Relaxed structures: Fm-3m Co2MnAl(100) on R-3m Ca2PI(10-14)

5 cells of Co2MnAl(100) on 2 of Ca2PI(10-14), with [031] along [1-210]; the film is strained by −0.4% and −3.9% in the plane and +2.4% along its normal. The learned potential PET-MAD placed the film on the substrate, for up to three pairs of terminations. DFT then relaxed up to 6 Å on each side of the interface, with the rest of the substrate held and the rest of the film rigid, and the same atoms of each slab alone.

The interface (25 Al, 24 Ca, 50 Co, 12 I, 25 Mn and 12 P atoms), relaxed in r2SCAN+rVV10:
148
Lattice="8.578 0 0 0 8.8878 0 0 0 44.8" pbc="T T F"
I 2.144 3.005 6.929
I 6.433 3.005 6.929
Ca 0 5.642 6.976
Ca 4.289 5.642 6.976
P 2.145 7.388 7.063
P 6.434 7.388 7.063
Ca 0 0.368 7.286
Ca 4.29 0.368 7.286
Ca 2.144 7.644 9.887
Ca 6.433 7.644 9.887
P 0 0.621 10.118
P 4.289 0.621 10.118
I 4.288 5.045 10.147
I 8.577 5.045 10.147
Ca 2.145 2.474 10.323
Ca 6.434 2.474 10.323
Ca 0 0.82 12.941
Ca 4.289 0.82 12.941
P 2.145 2.679 13.185
P 6.434 2.679 13.185
I 2.145 7.122 13.185
I 6.434 7.122 13.185
Ca 0 4.537 13.429
Ca 4.289 4.537 13.429
Ca 2.145 2.89 16.026
Ca 6.434 2.89 16.026
I 0 0.304 16.27
I 4.289 0.304 16.27
P 0 4.748 16.27
P 4.289 4.748 16.27
Ca 2.145 6.607 16.514
Ca 6.434 6.607 16.514
Ca 0 4.966 19.082
Ca 4.289 4.989 19.114
I 2.134 2.306 19.311
I 6.445 2.307 19.305
P 6.46 6.847 19.387
P 2.116 6.852 19.374
Ca 8.573 8.653 19.461
Ca 4.293 8.672 19.61
I 8.563 4.311 22.114
I 4.301 4.405 22.269
Ca 2.179 6.954 22.319
Ca 6.404 6.889 22.365
P 4.279 8.875 22.359
Ca 6.358 1.825 22.653
Ca 2.204 1.954 22.66
P 8.562 8.864 23.64
Co 4.233 8.866 24.662
Co 0.018 4.463 24.798
Co 7.874 1.762 24.947
Co 5.061 2.879 24.941
Co 2.689 3.703 24.942
Co 5.901 5.26 24.912
Co 3.464 6.129 24.911
Co 0.842 7.062 24.858
Co 6.764 8.129 24.905
Co 1.749 0.654 24.952
Al 5.999 0.96 26.39
Mn 3.425 1.774 26.417
Al 0.905 2.681 26.419
Al 7.688 6.216 26.415
Mn 6.898 3.554 26.453
Mn 1.689 5.338 26.495
Mn 5.144 7.117 26.463
Al 2.586 7.93 26.471
Mn 8.558 8.865 26.474
Al 4.293 4.47 26.61
Co 4.292 0.01 27.892
Co 1.719 0.889 27.892
Co 7.728 1.781 27.896
Co 5.156 2.652 27.909
Co 2.561 3.54 27.93
Co 8.575 4.446 27.918
Co 6.027 5.352 27.935
Co 3.424 6.236 27.945
Co 0.846 7.102 27.92
Co 6.847 8.001 27.899
Al 8.575 0.004 29.362
Mn 6.008 0.888 29.351
Al 3.431 1.774 29.368
Mn 0.852 2.662 29.357
Al 6.864 3.551 29.37
Mn 4.293 4.441 29.369
Al 1.712 5.329 29.381
Mn 7.722 6.226 29.364
Al 5.147 7.12 29.378
Mn 2.57 8.01 29.358
Co 4.289 0.001 30.812
Co 1.715 0.89 30.812
Co 7.72 1.779 30.812
Co 5.146 2.667 30.812
Co 2.573 3.556 30.812
Co 0 4.445 30.812
Co 6.004 5.334 30.812
Co 3.431 6.223 30.812
Co 0.857 7.111 30.812
Co 6.862 8 30.812
Mn 0 0.001 32.257
Al 6.004 0.89 32.257
Mn 3.431 1.779 32.257
Al 0.857 2.667 32.257
Mn 6.862 3.556 32.257
Al 4.289 4.445 32.257
Mn 1.715 5.334 32.257
Al 7.72 6.223 32.257
Mn 5.146 7.111 32.257
Al 2.573 8 32.257
Co 4.289 0.001 33.702
Co 1.715 0.89 33.702
Co 7.72 1.779 33.702
Co 5.146 2.667 33.702
Co 2.573 3.556 33.702
Co 0 4.445 33.702
Co 6.004 5.334 33.702
Co 3.431 6.223 33.702
Co 0.857 7.111 33.702
Co 6.862 8 33.702
Al 0 0.001 35.147
Mn 6.004 0.89 35.147
Al 3.431 1.779 35.147
Mn 0.857 2.667 35.147
Al 6.862 3.556 35.147
Mn 4.289 4.445 35.147
Al 1.715 5.334 35.147
Mn 7.72 6.223 35.147
Al 5.146 7.111 35.147
Mn 2.573 8 35.147
Co 4.289 0.001 36.592
Co 1.715 0.89 36.592
Co 7.72 1.779 36.592
Co 5.146 2.667 36.592
Co 2.573 3.556 36.592
Co 0 4.445 36.592
Co 6.004 5.334 36.592
Co 3.431 6.223 36.592
Co 0.857 7.111 36.592
Co 6.862 8 36.592
Mn 0 0.001 38.037
Al 6.004 0.89 38.037
Mn 3.431 1.779 38.037
Al 0.857 2.667 38.037
Mn 6.862 3.556 38.037
Al 4.289 4.445 38.037
Mn 1.715 5.334 38.037
Al 7.72 6.223 38.037
Mn 5.146 7.111 38.037
Al 2.573 8 38.037

The strained slab of Fm-3m Co2MnAl(100) alone (25 Al, 50 Co and 25 Mn atoms), relaxed in r2SCAN+rVV10:
100
Lattice="8.578 0 0 0 8.8878 0 0 0 26.88" pbc="T T F"
Co 1.714 0.886 6.757
Co 7.719 1.775 6.762
Co 5.146 2.663 6.757
Co 2.572 3.552 6.762
Co 8.577 4.441 6.757
Co 6.004 5.33 6.762
Co 3.43 6.218 6.757
Co 0.857 7.108 6.762
Co 6.861 7.996 6.757
Co 4.288 8.885 6.762
Al 6.004 0.886 8.373
Mn 3.43 1.775 8.369
Al 0.857 2.663 8.373
Mn 6.862 3.552 8.369
Al 4.288 4.441 8.373
Mn 1.715 5.33 8.369
Al 7.719 6.219 8.373
Mn 5.146 7.107 8.369
Al 2.573 7.996 8.373
Mn -0.001 8.885 8.369
Co 1.715 0.886 9.83
Co 7.719 1.775 9.829
Co 5.146 2.663 9.83
Co 2.572 3.552 9.829
Co 8.577 4.441 9.83
Co 6.004 5.33 9.829
Co 3.43 6.219 9.83
Co 0.857 7.107 9.829
Co 6.862 7.996 9.83
Co 4.288 8.885 9.829
Mn 6.004 0.886 11.265
Al 3.43 1.775 11.281
Mn 0.857 2.663 11.265
Al 6.862 3.552 11.281
Mn 4.288 4.441 11.265
Al 1.715 5.33 11.281
Mn 7.719 6.219 11.265
Al 5.146 7.107 11.281
Mn 2.572 7.996 11.265
Al 8.577 8.885 11.281
Co 1.715 0.886 12.717
Co 7.719 1.775 12.717
Co 5.146 2.663 12.717
Co 2.572 3.552 12.717
Co 8.577 4.441 12.717
Co 6.004 5.33 12.717
Co 3.43 6.219 12.717
Co 0.857 7.107 12.717
Co 6.862 7.996 12.717
Co 4.288 8.885 12.717
Al 6.004 0.886 14.162
Mn 3.43 1.775 14.162
Al 0.857 2.663 14.162
Mn 6.862 3.552 14.162
Al 4.288 4.441 14.162
Mn 1.715 5.33 14.162
Al 7.719 6.219 14.162
Mn 5.146 7.107 14.162
Al 2.572 7.996 14.162
Mn 8.577 8.885 14.162
Co 1.715 0.886 15.608
Co 7.719 1.775 15.608
Co 5.146 2.663 15.608
Co 2.572 3.552 15.608
Co 8.577 4.441 15.608
Co 6.004 5.33 15.608
Co 3.43 6.219 15.608
Co 0.857 7.107 15.608
Co 6.862 7.996 15.608
Co 4.288 8.885 15.608
Mn 6.004 0.886 17.053
Al 3.43 1.775 17.053
Mn 0.857 2.663 17.053
Al 6.862 3.552 17.053
Mn 4.288 4.441 17.053
Al 1.715 5.33 17.053
Mn 7.719 6.219 17.053
Al 5.146 7.107 17.053
Mn 2.572 7.996 17.053
Al 8.577 8.885 17.053
Co 1.715 0.886 18.498
Co 7.719 1.775 18.498
Co 5.146 2.663 18.498
Co 2.572 3.552 18.498
Co 8.577 4.441 18.498
Co 6.004 5.33 18.498
Co 3.43 6.219 18.498
Co 0.857 7.107 18.498
Co 6.862 7.996 18.498
Co 4.288 8.885 18.498
Al 6.004 0.886 19.943
Mn 3.43 1.775 19.943
Al 0.857 2.663 19.943
Mn 6.862 3.552 19.943
Al 4.288 4.441 19.943
Mn 1.715 5.33 19.943
Al 7.719 6.219 19.943
Mn 5.146 7.107 19.943
Al 2.572 7.996 19.943
Mn 8.577 8.885 19.943

The interface (25 Al, 24 Ca, 50 Co, 12 I, 25 Mn and 12 P atoms), relaxed in r2SCAN+rVV10:
148
Lattice="8.578 0 0 0 8.8878 0 0 0 44.8" pbc="T T F"
I 2.144 3.005 6.872
I 6.433 3.005 6.872
Ca 0 5.642 6.919
Ca 4.289 5.642 6.919
P 2.145 7.388 7.006
P 6.434 7.388 7.006
Ca 0 0.368 7.229
Ca 4.29 0.368 7.229
Ca 2.144 7.644 9.83
Ca 6.433 7.644 9.83
P 0 0.621 10.061
P 4.289 0.621 10.061
I 4.288 5.045 10.09
I 8.577 5.045 10.09
Ca 2.145 2.474 10.266
Ca 6.434 2.474 10.266
Ca 0 0.82 12.884
Ca 4.289 0.82 12.884
P 2.145 2.679 13.128
P 6.434 2.679 13.128
I 2.145 7.122 13.128
I 6.434 7.122 13.128
Ca 0 4.537 13.372
Ca 4.289 4.537 13.372
Ca 2.145 2.89 15.968
Ca 6.434 2.89 15.968
I 0 0.304 16.212
I 4.289 0.304 16.212
P 0 4.748 16.212
P 4.289 4.748 16.212
Ca 2.145 6.607 16.456
Ca 6.434 6.607 16.456
Ca 4.294 4.96 19.025
Ca 8.568 4.969 19.027
I 2.126 2.304 19.233
I 6.444 2.288 19.247
P 2.149 6.815 19.314
P 6.423 6.831 19.329
Ca 0.003 8.629 19.611
Ca 4.279 8.652 19.614
I 4.316 4.325 22.127
I 8.54 4.372 22.133
Ca 2.109 6.898 22.19
Ca 6.452 6.931 22.236
Ca 2.177 1.871 22.448
Ca 6.402 1.826 22.497
P 0.011 8.825 22.553
P 4.268 8.868 22.556
Al 0.434 7.994 25.042
Al 3.858 0.753 25.069
Mn 4.747 3.501 25.141
Mn 8.12 5.244 25.129
Mn 6.432 8.805 25.131
Mn 1.226 1.704 25.242
Mn 3.05 7.04 25.189
Al 2.144 4.373 25.306
Al 7.296 2.582 25.398
Al 5.576 6.167 25.356
Co 5.533 1.67 26.594
Co 3.02 2.566 26.563
Co 3.863 5.252 26.644
Co 1.267 6.181 26.553
Co 7.334 7.067 26.588
Co 4.706 7.956 26.642
Co 2.141 8.813 26.579
Co 8.155 0.774 26.654
Co 0.43 3.5 26.659
Co 6.432 4.377 26.652
Mn 3.845 0.814 28.093
Al 1.293 1.701 28.093
Mn 7.278 2.58 28.12
Al 4.711 3.469 28.086
Mn 2.146 4.375 28.099
Al 8.155 5.279 28.088
Mn 5.585 6.163 28.112
Al 2.993 7.038 28.085
Mn 0.44 7.923 28.093
Al 6.429 8.81 28.098
Co 8.149 0.809 29.539
Co 5.565 1.701 29.541
Co 2.998 2.596 29.534
Co 0.426 3.483 29.534
Co 6.432 4.371 29.535
Co 3.862 5.261 29.535
Co 1.29 6.146 29.536
Co 7.297 7.039 29.542
Co 4.712 7.93 29.539
Co 2.143 8.813 29.539
Al 3.858 0.815 30.986
Mn 1.285 1.704 30.986
Al 7.29 2.593 30.986
Mn 4.716 3.481 30.986
Al 2.143 4.37 30.986
Mn 8.148 5.259 30.986
Al 5.574 6.148 30.986
Mn 3.001 7.037 30.986
Al 0.427 7.925 30.986
Mn 6.432 8.814 30.986
Co 8.148 0.815 32.431
Co 5.574 1.704 32.431
Co 3.001 2.593 32.431
Co 0.427 3.481 32.431
Co 6.432 4.37 32.431
Co 3.858 5.259 32.431
Co 1.285 6.148 32.431
Co 7.29 7.037 32.431
Co 4.716 7.925 32.431
Co 2.143 8.814 32.431
Mn 3.858 0.815 33.876
Al 1.285 1.704 33.876
Mn 7.29 2.593 33.876
Al 4.716 3.481 33.876
Mn 2.143 4.37 33.876
Al 8.148 5.259 33.876
Mn 5.574 6.148 33.876
Al 3.001 7.037 33.876
Mn 0.427 7.925 33.876
Al 6.432 8.814 33.876
Co 8.148 0.815 35.321
Co 5.574 1.704 35.321
Co 3.001 2.593 35.321
Co 0.427 3.481 35.321
Co 6.432 4.37 35.321
Co 3.858 5.259 35.321
Co 1.285 6.148 35.321
Co 7.29 7.037 35.321
Co 4.716 7.925 35.321
Co 2.143 8.814 35.321
Al 3.858 0.815 36.766
Mn 1.285 1.704 36.766
Al 7.29 2.593 36.766
Mn 4.716 3.481 36.766
Al 2.143 4.37 36.766
Mn 8.148 5.259 36.766
Al 5.574 6.148 36.766
Mn 3.001 7.037 36.766
Al 0.427 7.925 36.766
Mn 6.432 8.814 36.766
Co 8.148 0.815 38.211
Co 5.574 1.704 38.211
Co 3.001 2.593 38.211
Co 0.427 3.481 38.211
Co 6.432 4.37 38.211
Co 3.858 5.259 38.211
Co 1.285 6.148 38.211
Co 7.29 7.037 38.211
Co 4.716 7.925 38.211
Co 2.143 8.814 38.211

The strained slab of Fm-3m Co2MnAl(100) alone (25 Al, 50 Co and 25 Mn atoms), relaxed in r2SCAN+rVV10:
100
Lattice="8.578 0 0 0 8.8878 0 0 0 26.88" pbc="T T F"
Mn 1.28 1.668 6.89
Mn 4.712 3.446 6.89
Mn 8.143 5.223 6.89
Mn 2.996 7.001 6.89
Mn 6.427 8.779 6.89
Al 3.853 0.78 6.996
Al 7.284 2.557 6.996
Al 2.138 4.335 6.996
Al 5.569 6.112 6.996
Al 0.422 7.89 6.996
Co 8.143 0.78 8.336
Co 5.569 1.668 8.342
Co 2.996 2.557 8.336
Co 0.422 3.446 8.342
Co 6.427 4.335 8.336
Co 3.853 5.223 8.342
Co 1.28 6.112 8.336
Co 7.284 7.001 8.342
Co 4.712 7.89 8.336
Co 2.137 8.778 8.342
Mn 3.853 0.78 9.835
Al 1.28 1.668 9.819
Mn 7.285 2.557 9.835
Al 4.711 3.446 9.819
Mn 2.138 4.335 9.835
Al 8.143 5.224 9.819
Mn 5.569 6.112 9.835
Al 2.996 7.001 9.819
Mn 0.422 7.89 9.835
Al 6.427 8.779 9.819
Co 8.143 0.78 11.267
Co 5.569 1.668 11.272
Co 2.996 2.557 11.267
Co 0.422 3.446 11.272
Co 6.427 4.335 11.267
Co 3.853 5.223 11.272
Co 1.28 6.112 11.267
Co 7.285 7.001 11.272
Co 4.711 7.89 11.267
Co 2.138 8.779 11.272
Al 3.853 0.78 12.717
Mn 1.28 1.668 12.717
Al 7.285 2.557 12.717
Mn 4.711 3.446 12.717
Al 2.138 4.335 12.717
Mn 8.143 5.224 12.717
Al 5.569 6.112 12.717
Mn 2.996 7.001 12.717
Al 0.422 7.89 12.717
Mn 6.427 8.779 12.717
Co 8.143 0.78 14.162
Co 5.569 1.668 14.162
Co 2.996 2.557 14.162
Co 0.422 3.446 14.162
Co 6.427 4.335 14.162
Co 3.853 5.224 14.162
Co 1.28 6.112 14.162
Co 7.285 7.001 14.162
Co 4.711 7.89 14.162
Co 2.138 8.779 14.162
Mn 3.853 0.78 15.608
Al 1.28 1.668 15.608
Mn 7.285 2.557 15.608
Al 4.711 3.446 15.608
Mn 2.138 4.335 15.608
Al 8.143 5.224 15.608
Mn 5.569 6.112 15.608
Al 2.996 7.001 15.608
Mn 0.422 7.89 15.608
Al 6.427 8.779 15.608
Co 8.143 0.78 17.053
Co 5.569 1.668 17.053
Co 2.996 2.557 17.053
Co 0.422 3.446 17.053
Co 6.427 4.335 17.053
Co 3.853 5.224 17.053
Co 1.28 6.112 17.053
Co 7.285 7.001 17.053
Co 4.711 7.89 17.053
Co 2.138 8.779 17.053
Al 3.853 0.78 18.498
Mn 1.28 1.668 18.498
Al 7.285 2.557 18.498
Mn 4.711 3.446 18.498
Al 2.138 4.335 18.498
Mn 8.143 5.224 18.498
Al 5.569 6.112 18.498
Mn 2.996 7.001 18.498
Al 0.422 7.89 18.498
Mn 6.427 8.779 18.498
Co 8.143 0.78 19.943
Co 5.569 1.668 19.943
Co 2.996 2.557 19.943
Co 0.422 3.446 19.943
Co 6.427 4.335 19.943
Co 3.853 5.224 19.943
Co 1.28 6.112 19.943
Co 7.285 7.001 19.943
Co 4.711 7.89 19.943
Co 2.138 8.779 19.943
